Relaxed crystal structures

CdIn4As4Se (R3m), relaxed in HSE06+D3:
{"group": "R3m", "cell": {"a": 4.26, "c": 52.386}, "sites": [["Cd", "3a", 0, 0, 0], ["In", "3a", 0, 0, 0.1982], ["In", "3a", 0, 0, 0.3987], ["In", "3a", 0, 0, 0.5977], ["In", "3a", 0, 0, 0.7984], ["As", "3a", 0, 0, 0.0491], ["As", "3a", 0, 0, 0.2484], ["As", "3a", 0, 0, 0.4489], ["As", "3a", 0, 0, 0.8486], ["Se", "3a", 0, 0, 0.6473]]}

CdIn4Sb4S (R3m), relaxed in HSE06+D3:
{"group": "R3m", "cell": {"a": 4.495, "c": 54.426}, "sites": [["Cd", "3a", 0, 0, 0], ["In", "3a", 0, 0, 0.1965], ["In", "3a", 0, 0, 0.3923], ["In", "3a", 0, 0, 0.5987], ["In", "3a", 0, 0, 0.7943], ["Sb", "3a", 0, 0, 0.1451], ["Sb", "3a", 0, 0, 0.5474], ["Sb", "3a", 0, 0, 0.7429], ["Sb", "3a", 0, 0, 0.9495], ["S", "3a", 0, 0, 0.3467]]}

CdGa4As4Se (R3m), relaxed in HSE06+D3:
{"group": "R3m", "cell": {"a": 3.999, "c": 49.877}, "sites": [["Cd", "3a", 0, 0, 0], ["Ga", "3a", 0, 0, 0.1964], ["Ga", "3a", 0, 0, 0.4003], ["Ga", "3a", 0, 0, 0.5942], ["Ga", "3a", 0, 0, 0.7983], ["As", "3a", 0, 0, 0.0512], ["As", "3a", 0, 0, 0.2454], ["As", "3a", 0, 0, 0.4493], ["As", "3a", 0, 0, 0.8473], ["Se", "3a", 0, 0, 0.6423]]}

HgIn4As4Se (R3m), relaxed in HSE06+D3:
{"group": "R3m", "cell": {"a": 4.263, "c": 52.4}, "sites": [["Hg", "3a", 0, 0, 0], ["In", "3a", 0, 0, 0.1974], ["In", "3a", 0, 0, 0.398], ["In", "3a", 0, 0, 0.5968], ["In", "3a", 0, 0, 0.7977], ["As", "3a", 0, 0, 0.0485], ["As", "3a", 0, 0, 0.2473], ["As", "3a", 0, 0, 0.448], ["As", "3a", 0, 0, 0.8476], ["Se", "3a", 0, 0, 0.6461]]}
